Relaxed surfaces of Bi2Ti2O7 (P32)

Miller indices refer to the conventional cell with roughly a = 7.4 Å, c = 18.0 Å. A slab's termination, or an adsorbate's site, needn't be the most stable one. Unless it was free, the lattice is the bulk crystal's, which may come from another functional.

A (11-20) slab (36 Bi, 126 O and 36 Ti atoms), relaxed in r2SCAN with the first 84 atoms held:
198
Lattice="12.8338 0 0 0 18.0366 0 0 0 25.7985" pbc="T T F"
Ti 5.286 5.966 10.623
Bi 7.129 8.747 10.632
Bi 9.924 2.734 10.733
Bi 1.286 8.822 10.701
Bi 5.745 15.004 10.651
Bi 2.873 2.98 10.759
O 7.727 11.761 10.79
O 5.157 12.542 10.777
O 3.389 5.672 10.877
O 0.736 6.596 10.936
O 3.348 10.173 10.948
O 9.476 14.011 10.922
O 9.408 0.534 10.993
O 0.924 2.011 11.002
O 5.151 7.959 11.028
O 7.687 16.238 11
O 12.138 17.681 11.039
O 11.905 4.213 11.055
Bi 10.632 8.992 11.922
Bi 2.197 14.759 11.967
Bi 4.117 17.947 12.011
Bi 6.488 2.81 12.055
O 11.256 1.947 12.248
O 5.86 10.225 12.187
O 6.93 14.036 12.217
O 4.28 15.449 12.249
O 10.231 16.186 12.239
O 4.336 2.015 12.344
O 1.6 4.214 12.266
O 2.585 7.999 12.26
Ti 4.277 9.151 12.311
O 10.272 11.684 12.31
O 2.681 12.559 12.284
O 12.803 14.039 12.296
Ti 10.838 17.99 12.334
O 6.967 0.583 12.413
Ti 12.805 3.138 12.364
O 8.638 3.425 12.396
O 5.758 5.657 12.396
Bi 8.926 5.922 12.373
O 11.036 6.53 12.369
O 8.528 8.027 12.397
O 12.749 9.437 12.392
Ti 6.394 12.063 12.401
Ti 8.586 15.163 12.362
O 1.761 17.773 12.405
Ti 2.134 6.055 12.475
Bi 12.625 11.935 12.653
O 7.772 11.669 13.602
O 5.13 12.608 13.688
O 3.346 5.749 13.841
O 0.745 6.547 13.76
O 4.979 8.023 13.818
O 3.547 10.226 13.771
O 9.26 13.972 13.761
O 7.902 16.237 13.796
O 12.006 17.696 13.849
O 9.475 0.518 13.892
O 0.772 1.987 13.855
O 12.088 4.161 13.85
Ti 1.184 0.043 14.137
Ti 9.544 11.978 14.08
Ti 3.098 12.067 14.129
Ti 7.45 0.039 14.151
Ti 5.406 6.051 14.19
Ti 11.703 5.966 14.327
Bi 0.712 8.747 14.337
Bi 5.06 14.834 14.282
Bi 3.507 2.734 14.438
Bi 7.703 8.822 14.405
Bi 12.162 15.004 14.355
Bi 9.29 2.98 14.464
O 1.31 11.761 14.495
O 11.574 12.542 14.482
O 9.806 5.672 14.582
O 7.153 6.596 14.641
O 3.06 14.011 14.627
O 2.991 0.534 14.698
O 7.341 2.011 14.707
O 11.568 7.959 14.733
O 9.765 10.173 14.653
O 1.27 16.238 14.705
O 5.721 17.681 14.744
O 5.488 4.213 14.76
O 4.018 0.66 7.461
O 5.896 2.907 7.536
Bi 8.667 14.326 7.815
Bi 0.19 2.372 7.984
Bi 4.4 8.324 8.007
O 3.221 15.987 8.087
O 8.12 4.723 8.156
O 9.43 7.882 8.204
O 11.921 10.454 8.197
O 0.628 13.681 8.202
O 9.278 12.521 8.617
O 0.734 0.5 8.722
O 3.905 11.738 8.675
Ti 3.976 17.644 8.682
O 8.171 17.893 8.747
Ti 6.797 3.441 8.768
O 12.477 5.732 8.751
O 4.915 6.503 8.761
Ti 10.691 9.176 8.79
O 6.865 14.161 8.804
Ti 1.922 14.96 8.811
O 10.094 15.593 8.789
O 11.158 2.029 8.892
Ti 8.679 6.258 8.875
O 2.487 8.085 8.9
O 5.919 9.55 8.913
Bi 6.055 11.851 8.93
Ti 12.785 12.051 8.863
O 1.652 3.559 8.975
Bi 1.893 5.88 9.035
Bi 10.255 17.862 8.97
O 1.298 11.509 9.891
O 11.518 8.129 10.048
O 9.823 10.149 10.025
O 2.813 13.95 10.038
O 1.243 16.108 10.028
O 5.544 17.613 9.969
O 7.25 2.026 10.121
O 9.872 5.727 10.125
O 7.334 6.616 10.071
O 11.604 12.63 10.095
O 3.021 0.434 10.187
O 5.713 4.189 10.155
Ti 3.187 11.888 10.328
Ti 11.809 5.939 10.381
Ti 9.442 12.152 10.443
Ti 7.375 18.034 10.376
Ti 1.002 0.117 10.489
Bi 11.38 14.883 10.542
Bi 0.04 2.821 15.733
Bi 4.224 8.91 15.68
Bi 8.559 14.904 15.711
O 12.299 10.206 15.791
O 8.949 12.619 15.931
O 0.465 14.032 15.941
Bi 10.623 17.951 15.908
O 0.346 0.644 15.98
O 4.764 1.975 16.023
O 8.072 4.168 16.014
O 8.996 8.021 16.004
O 3.848 11.558 15.963
Ti 12.806 11.988 16.03
O 12.27 5.588 16.051
O 4.648 6.681 16.081
O 3.942 16.058 16.127
O 8.331 17.533 16.071
Ti 4.368 17.994 16.134
Ti 6.329 3.18 16.222
Ti 8.62 5.977 16.23
Ti 10.646 9.206 16.172
O 10.722 15.36 16.168
O 2.075 3.251 16.346
O 6.219 14.231 16.272
Ti 2.117 15.074 16.29
O 6.323 9.345 16.371
O 10.224 1.992 16.572
Bi 6.351 11.986 16.607
O 1.966 8.273 16.809
Bi 1.942 6.027 16.956
O 1.315 11.499 17.267
O 11.568 12.527 17.298
O 2.959 0.396 17.363
O 7.176 1.859 17.403
O 7.267 6.471 17.403
O 5.759 4.268 17.538
O 9.911 5.657 17.525
O 11.543 8.062 17.453
O 10.073 10.323 17.453
O 2.742 13.85 17.486
O 1.437 16.224 17.508
Ti 11.654 6.316 17.623
Ti 3.342 12.064 17.627
Ti 9.451 12.107 17.638
O 5.539 17.672 17.559
Ti 5.135 6.058 17.734
Ti 7.486 17.752 17.687
Ti 0.681 17.942 17.669
Bi 5.319 15.322 17.905
O 11.853 17.427 17.93
Bi 11.563 14.574 17.98
Bi 7.222 8.461 18.116
O 7.361 15.978 18.113
Bi 2.826 2.287 18.162
O 7.781 11.628 18.151
O 5.036 12.597 18.155
Bi 8.996 2.394 18.259
O 3.457 5.621 18.333
Bi 1.34 9.649 18.306
O 9.66 13.792 18.417
O 0.4 5.962 18.469
O 0.93 1.538 18.595
O 3.212 10.466 18.623
O 5.4 7.637 18.687
O 8.809 0.377 18.773

A (01-12) slab (24 Bi, 84 O and 24 Ti atoms), relaxed in r2SCAN with the first 56 atoms held:
132
Lattice="7.4096 0 0 0 22.1365 0 0 0 26.7818" pbc="T T F"
Bi 4.48 15.156 11.171
O 4.016 19.607 11.302
O 1.117 19.66 11.347
O 2.52 3.813 11.351
Ti 4.315 4.338 11.409
O 4.619 11.365 11.436
O 0.021 11.264 11.452
Ti 0.747 4.338 11.556
O 6.198 5.185 11.773
Bi 0.701 15.416 11.827
O 6.078 16.369 12.106
O 2.363 17.238 12.059
O 4.831 22.061 12.174
Ti 6.193 1.396 12.298
O 0.27 2.644 12.288
Ti 6.229 12.384 12.347
O 0.274 22.129 12.312
Bi 2.179 1.07 12.406
O 4.884 2.793 12.408
O 2.384 7.561 12.578
Bi 2.777 12.387 12.573
O 6.234 19.722 12.811
O 6.226 7.858 12.948
O 4.606 13.491 13.077
O 0.108 13.56 13.061
Ti 0.557 20.306 13.104
Bi 0.825 8.985 13.16
Ti 4.275 20.391 13.229
O 1.001 5.198 13.272
O 3.966 5.286 13.263
O 2.537 21.114 13.307
Bi 4.461 9.256 13.671
Bi 6.202 5.913 13.844
O 6.016 11.196 13.847
O 2.516 10.28 13.92
O 1.046 15.904 13.934
O 3.92 18.631 13.926
Ti 2.486 17.359 13.992
Ti 2.6 6.238 14.073
O 3.885 15.997 14.133
O 1.124 18.757 14.102
Bi 5.796 17.013 14.203
O 6.077 1.323 14.25
O 2.468 1.669 14.621
O 2.435 13.547 14.636
Bi 4.562 2.736 14.879
O 3.884 7.444 14.919
O 1.061 7.489 14.898
O 4.868 21.072 14.867
Ti 0.549 14.298 15.03
O 0.269 21.16 14.965
Ti 4.204 14.209 15.058
O 6.113 14.941 15.085
Bi 0.883 3.304 15.253
O 6.225 4.045 15.526
O 2.39 5.048 15.576
O 5.71 3.115 7.454
Bi 4.536 4.758 7.969
O 0.416 1.458 8.095
O 2.532 3.71 8.14
Bi 2.453 1.648 8.169
Bi 0.923 5.495 8.402
O 6.247 6.153 8.618
O 2.275 7.337 8.682
Ti 6.559 2.476 9.001
O 2.53 20.006 9.169
O 6.134 10.263 9.32
O 6.086 20.126 9.347
O 2.409 10.828 9.594
O 0.219 3.766 9.706
O 1.082 17.438 9.715
Bi 0.747 21.049 9.747
O 4.879 3.706 9.781
O 4.092 17.393 9.858
Ti 0.531 10.397 9.982
Ti 4.279 10.432 9.95
Bi 4.335 21.292 9.988
O 2.348 0.79 10.141
O 6.109 1.311 10.346
Ti 2.435 18.268 10.349
Ti 2.492 7.433 10.42
O 1.087 6.021 10.506
Bi 5.925 7.154 10.511
O 4.001 8.754 10.533
O 3.969 6.137 10.563
Bi 5.864 18.391 10.619
O 0.925 8.801 10.742
O 6.032 13.657 10.92
O 2.494 14.087 11.356
Ti 6.113 11.353 15.632
Ti 6.198 22.023 15.631
O 0.197 12.505 15.748
O 4.86 9.801 15.753
O 4.839 12.607 15.876
Bi 2.392 0.076 16.08
O 0.188 9.867 16.115
Bi 2.116 10.869 16.076
O 2.327 17.576 16.104
Bi 0.685 19.067 16.332
O 0.376 1.19 16.439
O 4.779 1.181 16.503
Ti 0.692 7.986 16.582
O 0.928 15.109 16.638
O 6.316 7.271 16.681
O 3.649 14.989 16.668
O 6.418 17.653 16.785
O 2.428 8.855 16.928
Ti 4.424 8.283 16.994
O 6.281 21.054 17.304
Ti 2.514 5.185 17.393
Ti 2.58 16.28 17.436
O 1.262 3.632 17.461
O 4.026 6.3 17.537
Bi 4.311 19.045 17.453
Bi 5.866 5.189 17.587
O 1.281 6.459 17.673
O 2.237 20.237 17.765
O 3.987 3.754 17.879
Bi 6.79 15.875 17.878
O 2.604 1.242 17.994
Ti 0.547 1.949 18.113
Ti 4.477 1.887 18.2
O 6.31 2.639 18.329
O 3.88 17.217 18.336
O 4.873 8.991 18.398
O 1.151 16.659 18.617
Ti 6.077 21.213 19.131
O 0.402 0.545 19.303
O 4.76 19.966 19.278
O 4.96 0.609 19.403
Bi 1.888 21.172 19.668
O 0.053 20.221 19.867
